Relaxed crystal structures

KNb13O33 (Pmmm), relaxed in r2SCAN:
{"group": "Pmmm", "cell": {"a": 3.812, "b": 21.367, "c": 8.728}, "sites": [["K", "1g", 0, 0.5, 0.5], ["Nb", "1a", 0, 0, 0], ["Nb", "4u", 0, 0.1286, 0.3063], ["Nb", "2p", 0.5, 0.2375, 0.5], ["Nb", "2m", 0, 0.2574, 0], ["Nb", "4v", 0.5, 0.3674, 0.1934], ["O", "1b", 0.5, 0, 0], ["O", "4u", 0, 0.0654, 0.1653], ["O", "2n", 0, 0.085, 0.5], ["O", "4v", 0.5, 0.1502, 0.3379], ["O", "2n", 0, 0.207, 0.5], ["O", "4u", 0, 0.2008, 0.1605], ["O", "4v", 0.5, 0.2898, 0.3413], ["O", "2o", 0.5, 0.2799, 0], ["O", "4u", 0, 0.3382, 0.1597], ["O", "2o", 0.5, 0.4099, 0], ["O", "4v", 0.5, 0.4268, 0.3267]]}

KNb13O33 (Pmmm), relaxed in PBEsol:
{"group": "Pmmm", "cell": {"a": 3.81, "b": 21.328, "c": 8.7}, "sites": [["K", "1g", 0, 0.5, 0.5], ["Nb", "1a", 0, 0, 0], ["Nb", "4u", 0, 0.1289, 0.3065], ["Nb", "2p", 0.5, 0.2366, 0.5], ["Nb", "2m", 0, 0.2578, 0], ["Nb", "4v", 0.5, 0.3666, 0.1933], ["O", "1b", 0.5, 0, 0], ["O", "4u", 0, 0.0655, 0.1653], ["O", "2n", 0, 0.0849, 0.5], ["O", "4v", 0.5, 0.1503, 0.3385], ["O", "2n", 0, 0.2067, 0.5], ["O", "4u", 0, 0.2009, 0.161], ["O", "4v", 0.5, 0.2893, 0.3409], ["O", "2o", 0.5, 0.2798, 0], ["O", "4u", 0, 0.3377, 0.1595], ["O", "2o", 0.5, 0.4094, 0], ["O", "4v", 0.5, 0.4264, 0.327]]}

TlNb13O33 (Pmmm), relaxed in r2SCAN:
{"group": "Pmmm", "cell": {"a": 3.814, "b": 21.562, "c": 8.742}, "sites": [["Tl", "1g", 0, 0.5, 0.5], ["Nb", "1a", 0, 0, 0], ["Nb", "4u", 0, 0.1273, 0.3065], ["Nb", "2p", 0.5, 0.2351, 0.5], ["Nb", "2m", 0, 0.2547, 0], ["Nb", "4v", 0.5, 0.3635, 0.1931], ["O", "1b", 0.5, 0, 0], ["O", "4u", 0, 0.0647, 0.1653], ["O", "2n", 0, 0.0841, 0.5], ["O", "4v", 0.5, 0.1486, 0.3381], ["O", "2n", 0, 0.2049, 0.5], ["O", "4u", 0, 0.1986, 0.1605], ["O", "4v", 0.5, 0.2869, 0.3415], ["O", "2o", 0.5, 0.2768, 0], ["O", "4u", 0, 0.3346, 0.1594], ["O", "2o", 0.5, 0.4055, 0], ["O", "4v", 0.5, 0.423, 0.3249]]}

TlTaNb12O33 (Pmmm), relaxed in r2SCAN:
{"group": "Pmmm", "cell": {"a": 3.816, "b": 21.556, "c": 8.737}, "sites": [["Tl", "1g", 0, 0.5, 0.5], ["Ta", "1a", 0, 0, 0], ["Nb", "4u", 0, 0.1271, 0.3064], ["Nb", "2p", 0.5, 0.2349, 0.5], ["Nb", "2m", 0, 0.2546, 0], ["Nb", "4v", 0.5, 0.3635, 0.1932], ["O", "1b", 0.5, 0, 0], ["O", "4u", 0, 0.0647, 0.165], ["O", "2n", 0, 0.0839, 0.5], ["O", "4v", 0.5, 0.1484, 0.3379], ["O", "2n", 0, 0.2047, 0.5], ["O", "4u", 0, 0.1986, 0.1605], ["O", "4v", 0.5, 0.2867, 0.3414], ["O", "2o", 0.5, 0.2768, 0], ["O", "4u", 0, 0.3345, 0.1595], ["O", "2o", 0.5, 0.4054, 0], ["O", "4v", 0.5, 0.4229, 0.325]]}

Tl2TiNb12O33 (Cmmm), relaxed in r2SCAN:
{"group": "Cmmm", "cell": {"a": 8.782, "b": 43.196, "c": 3.781}, "sites": [["Tl", "4i", 0, 0.742, 0], ["Ti", "2a", 0, 0, 0], ["Nb", "8p", 0.3067, 0.0618, 0], ["Nb", "4j", 0, 0.6166, 0.5], ["Nb", "4i", 0, 0.1254, 0], ["Nb", "8q", 0.1938, 0.1803, 0.5], ["O", "2d", 0, 0, 0.5], ["O", "8p", 0.1674, 0.0321, 0], ["O", "4i", 0, 0.5408, 0], ["O", "8q", 0.3394, 0.0747, 0.5], ["O", "4i", 0, 0.6027, 0], ["O", "8p", 0.1596, 0.0989, 0], ["O", "8q", 0.3426, 0.1435, 0.5], ["O", "4j", 0, 0.1391, 0.5], ["O", "8p", 0.16, 0.1676, 0], ["O", "4j", 0, 0.2023, 0.5], ["O", "8q", 0.3204, 0.2116, 0.5]]}

In2TiNb12O33 (Cmmm), relaxed in r2SCAN:
{"group": "Cmmm", "cell": {"a": 8.746, "b": 43.461, "c": 3.777}, "sites": [["In", "4i", 0, 0.7378, 0], ["Ti", "2a", 0, 0, 0], ["Nb", "8p", 0.3064, 0.0617, 0], ["Nb", "4j", 0, 0.6162, 0.5], ["Nb", "4i", 0, 0.1251, 0], ["Nb", "8q", 0.194, 0.1799, 0.5], ["O", "2d", 0, 0, 0.5], ["O", "8p", 0.167, 0.0321, 0], ["O", "4i", 0, 0.5407, 0], ["O", "8q", 0.339, 0.0745, 0.5], ["O", "4i", 0, 0.6023, 0], ["O", "8p", 0.1597, 0.0987, 0], ["O", "8q", 0.3419, 0.143, 0.5], ["O", "4j", 0, 0.1389, 0.5], ["O", "8p", 0.1608, 0.1671, 0], ["O", "4j", 0, 0.2016, 0.5], ["O", "8q", 0.3264, 0.2104, 0.5]]}

RbTaNb12O33 (Pmmm), relaxed in r2SCAN:
{"group": "Pmmm", "cell": {"a": 3.817, "b": 21.628, "c": 8.74}, "sites": [["Rb", "1g", 0, 0.5, 0.5], ["Ta", "1a", 0, 0, 0], ["Nb", "4u", 0, 0.1266, 0.3064], ["Nb", "2p", 0.5, 0.234, 0.5], ["Nb", "2m", 0, 0.2537, 0], ["Nb", "4v", 0.5, 0.3622, 0.1931], ["O", "1b", 0.5, 0, 0], ["O", "4u", 0, 0.0644, 0.165], ["O", "2n", 0, 0.0836, 0.5], ["O", "4v", 0.5, 0.1479, 0.3379], ["O", "2n", 0, 0.204, 0.5], ["O", "4u", 0, 0.1978, 0.1606], ["O", "4v", 0.5, 0.2858, 0.3416], ["O", "2o", 0.5, 0.2757, 0], ["O", "4u", 0, 0.3333, 0.1595], ["O", "2o", 0.5, 0.404, 0], ["O", "4v", 0.5, 0.4215, 0.3244]]}

NaTaNb12O33 (Pmmm), relaxed in r2SCAN:
{"group": "Pmmm", "cell": {"a": 3.818, "b": 21.57, "c": 8.738}, "sites": [["Na", "1h", 0.5, 0.5, 0.5], ["Ta", "1a", 0, 0, 0], ["Nb", "4u", 0, 0.127, 0.3064], ["Nb", "2p", 0.5, 0.2346, 0.5], ["Nb", "2m", 0, 0.2544, 0], ["Nb", "4v", 0.5, 0.363, 0.1931], ["O", "1b", 0.5, 0, 0], ["O", "4u", 0, 0.0646, 0.165], ["O", "2n", 0, 0.0839, 0.5], ["O", "4v", 0.5, 0.1483, 0.3379], ["O", "2n", 0, 0.2046, 0.5], ["O", "4u", 0, 0.1984, 0.1605], ["O", "4v", 0.5, 0.2864, 0.3414], ["O", "2o", 0.5, 0.2765, 0], ["O", "4u", 0, 0.3341, 0.1595], ["O", "2o", 0.5, 0.4049, 0], ["O", "4v", 0.5, 0.4224, 0.3245]]}

NaTaNb12O33 (Amm2), relaxed in r2SCAN:
{"group": "Amm2", "cell": {"a": 8.718, "b": 3.813, "c": 41.731}, "sites": [["Na", "2b", 0.5, 0, 0.2398], ["Ta", "2a", 0, 0, -0.0009], ["Nb", "4c", 0.3063, 0, 0.0651], ["Nb", "4c", 0.3062, 0, 0.9335], ["Nb", "2b", 0.5, 0, 0.6208], ["Nb", "2b", 0.5, 0, 0.3779], ["Nb", "2a", 0, 0, 0.1312], ["Nb", "2a", 0, 0, 0.8674], ["Nb", "4c", 0.1933, 0, 0.6875], ["Nb", "4c", 0.1934, 0, 0.3113], ["O", "2a", 0, 0, 0.5002], ["O", "4c", 0.1653, 0, 0.033], ["O", "4c", 0.1646, 0, 0.966], ["O", "2b", 0.5, 0, 0.0428], ["O", "2b", 0.5, 0, 0.9559], ["O", "4c", 0.3376, 0, 0.5763], ["O", "4c", 0.3377, 0, 0.4227], ["O", "2b", 0.5, 0, 0.1054], ["O", "2b", 0.5, 0, 0.8936], ["O", "4c", 0.1604, 0, 0.1023], ["O", "4c", 0.1607, 0, 0.8967], ["O", "4c", 0.3409, 0, 0.6477], ["O", "4c", 0.3412, 0, 0.3511], ["O", "2a", 0, 0, 0.6431], ["O", "2a", 0, 0, 0.3563], ["O", "4c", 0.1604, 0, 0.1728], ["O", "4c", 0.1594, 0, 0.8265], ["O", "2a", 0, 0, 0.7095], ["O", "2a", 0, 0, 0.2896], ["O", "4c", 0.3319, 0, 0.7172], ["O", "4c", 0.3252, 0, 0.2808]]}

TlNb12WO33 (Pmmm), relaxed in r2SCAN:
{"group": "Pmmm", "cell": {"a": 3.803, "b": 21.502, "c": 8.73}, "sites": [["Tl", "1g", 0, 0.5, 0.5], ["W", "1a", 0, 0, 0], ["Nb", "4u", 0, 0.1254, 0.3068], ["Nb", "2p", 0.5, 0.2337, 0.5], ["Nb", "2m", 0, 0.2533, 0], ["Nb", "4v", 0.5, 0.363, 0.1931], ["O", "1b", 0.5, 0, 0], ["O", "4u", 0, 0.0633, 0.1621], ["O", "2n", 0, 0.0816, 0.5], ["O", "4v", 0.5, 0.1467, 0.3371], ["O", "2n", 0, 0.2027, 0.5], ["O", "4u", 0, 0.1969, 0.1599], ["O", "4v", 0.5, 0.2857, 0.3416], ["O", "2o", 0.5, 0.2762, 0], ["O", "4u", 0, 0.3338, 0.1601], ["O", "2o", 0.5, 0.4052, 0], ["O", "4v", 0.5, 0.4225, 0.3254]]}

KNb13O33 (P1), relaxed in r2SCAN:
{"group": "P1", "cell": {"a": 3.831, "b": 11.485, "c": 15.406, "alpha": 89.01, "beta": 89.97, "gamma": 80.4}, "sites": [["K", "1a", 0.0033, -0.0062, -0.0103], ["Nb", "1a", 0.1984, 0.6021, 0.1704], ["Nb", "1a", 0.2652, 0.4683, 0.4045], ["Nb", "1a", 0.3359, 0.3323, 0.6344], ["Nb", "1a", 0.3541, 0.292, 0.0748], ["Nb", "1a", 0.4002, 0.199, 0.8631], ["Nb", "1a", 0.4495, 0.1585, 0.3129], ["Nb", "1a", 0.4581, 0.0193, 0.5408], ["Nb", "1a", 0.5727, 0.8806, 0.7716], ["Nb", "1a", 0.5761, 0.8443, 0.2194], ["Nb", "1a", 0.6308, 0.7386, 0.0132], ["Nb", "1a", 0.6472, 0.7077, 0.4478], ["Nb", "1a", 0.7148, 0.5714, 0.6807], ["Nb", "1a", 0.7835, 0.433, 0.916], ["O", "1a", 0.0607, 0.8825, 0.7933], ["O", "1a", 0.1012, 0.7961, 0.2095], ["O", "1a", 0.1448, 0.7103, 0.0409], ["O", "1a", 0.1708, 0.6592, 0.4441], ["O", "1a", 0.2245, 0.5508, 0.28], ["O", "1a", 0.2391, 0.523, 0.6809], ["O", "1a", 0.2673, 0.4645, 0.1119], ["O", "1a", 0.2943, 0.4118, 0.5164], ["O", "1a", 0.308, 0.3839, 0.9293], ["O", "1a", 0.3385, 0.324, 0.3493], ["O", "1a", 0.3606, 0.2792, 0.7536], ["O", "1a", 0.3925, 0.2185, 0.1773], ["O", "1a", 0.4081, 0.185, 0.5897], ["O", "1a", 0.4173, 0.1648, 0.9935], ["O", "1a", 0.4612, 0.0878, 0.4233], ["O", "1a", 0.4774, 0.045, 0.8367], ["O", "1a", 0.502, 0.9938, 0.2545], ["O", "1a", 0.5294, 0.9501, 0.6643], ["O", "1a", 0.5638, 0.872, 0.0917], ["O", "1a", 0.5721, 0.8549, 0.4954], ["O", "1a", 0.5904, 0.8212, 0.9141], ["O", "1a", 0.6207, 0.7587, 0.3311], ["O", "1a", 0.6436, 0.7146, 0.7389], ["O", "1a", 0.6736, 0.6517, 0.1558], ["O", "1a", 0.6858, 0.6292, 0.5703], ["O", "1a", 0.7144, 0.571, 0.9751], ["O", "1a", 0.7418, 0.5163, 0.4057], ["O", "1a", 0.7574, 0.4857, 0.8072], ["O", "1a", 0.811, 0.3799, 0.6416], ["O", "1a", 0.8369, 0.3259, 0.0462], ["O", "1a", 0.8791, 0.2415, 0.877], ["O", "1a", 0.9242, 0.1603, 0.2973], ["O", "1a", 0.987, 0.0193, 0.547]]}

KNb13O33 (P1), relaxed in r2SCAN:
{"group": "P1", "cell": {"a": 3.839, "b": 11.404, "c": 17.906, "alpha": 56.92, "beta": 89.98, "gamma": 80.28}, "sites": [["K", "1a", 0.4445, 0.1246, 0.044], ["Nb", "1a", 0.2467, 0.0005, 0.4993], ["Nb", "1a", 0.1099, -0.1734, 0.1221], ["Nb", "1a", -0.0584, 0.1602, -0.126], ["Nb", "1a", 0.2377, -0.4975, 0.3671], ["Nb", "1a", -0.2592, 0.4959, -0.3664], ["Nb", "1a", -0.0347, 0.0802, 0.2105], ["Nb", "1a", 0.0505, -0.0876, -0.2078], ["Nb", "1a", -0.208, 0.4214, -0.0391], ["Nb", "1a", 0.2103, -0.4182, 0.0368], ["Nb", "1a", 0.1126, -0.2579, 0.4557], ["Nb", "1a", -0.1436, 0.2556, -0.4542], ["Nb", "1a", -0.3593, 0.7457, -0.279], ["Nb", "1a", 0.3852, -0.744, 0.2773], ["O", "1a", 0.5858, -0.1674, 0.1276], ["O", "1a", 0.4131, 0.1775, -0.1236], ["O", "1a", 0.7659, -0.5474, 0.3959], ["O", "1a", 0.2185, 0.5468, -0.3957], ["O", "1a", 0.453, 0.1021, 0.2273], ["O", "1a", 0.5561, -0.1029, -0.2282], ["O", "1a", 0.2814, 0.4418, -0.0187], ["O", "1a", 0.723, -0.4424, 0.0194], ["O", "1a", 0.6405, -0.3015, 0.4915], ["O", "1a", 0.3396, 0.3003, -0.4909], ["O", "1a", 0.1145, 0.7852, -0.268], ["O", "1a", 0.8977, -0.7831, 0.2672], ["O", "1a", 0.0636, -0.15, 0.5157], ["O", "1a", -0.0868, 0.1499, -0.5157], ["O", "1a", -0.4592, 0.9314, -0.3978], ["O", "1a", 0.4708, -0.9304, 0.3963], ["O", "1a", -0.0017, 0.0025, 0.0009], ["O", "1a", 0.1653, -0.3461, 0.2498], ["O", "1a", -0.1805, 0.3445, -0.2496], ["O", "1a", -0.12, 0.2452, 0.0941], ["O", "1a", 0.1266, -0.2489, -0.0942], ["O", "1a", 0.0432, -0.0976, 0.3448], ["O", "1a", -0.0538, 0.0965, -0.3433], ["O", "1a", -0.2946, 0.5923, -0.1536], ["O", "1a", 0.2949, -0.5879, 0.1517], ["O", "1a", 0.0254, -0.042, 0.1716], ["O", "1a", -0.0143, 0.0435, -0.1728], ["O", "1a", -0.1453, 0.2979, -0.0745], ["O", "1a", 0.1506, -0.296, 0.0756], ["O", "1a", 0.1901, -0.3914, 0.4193], ["O", "1a", -0.2013, 0.3912, -0.4194], ["O", "1a", -0.3164, 0.6375, -0.324], ["O", "1a", 0.3214, -0.6374, 0.3234]]}
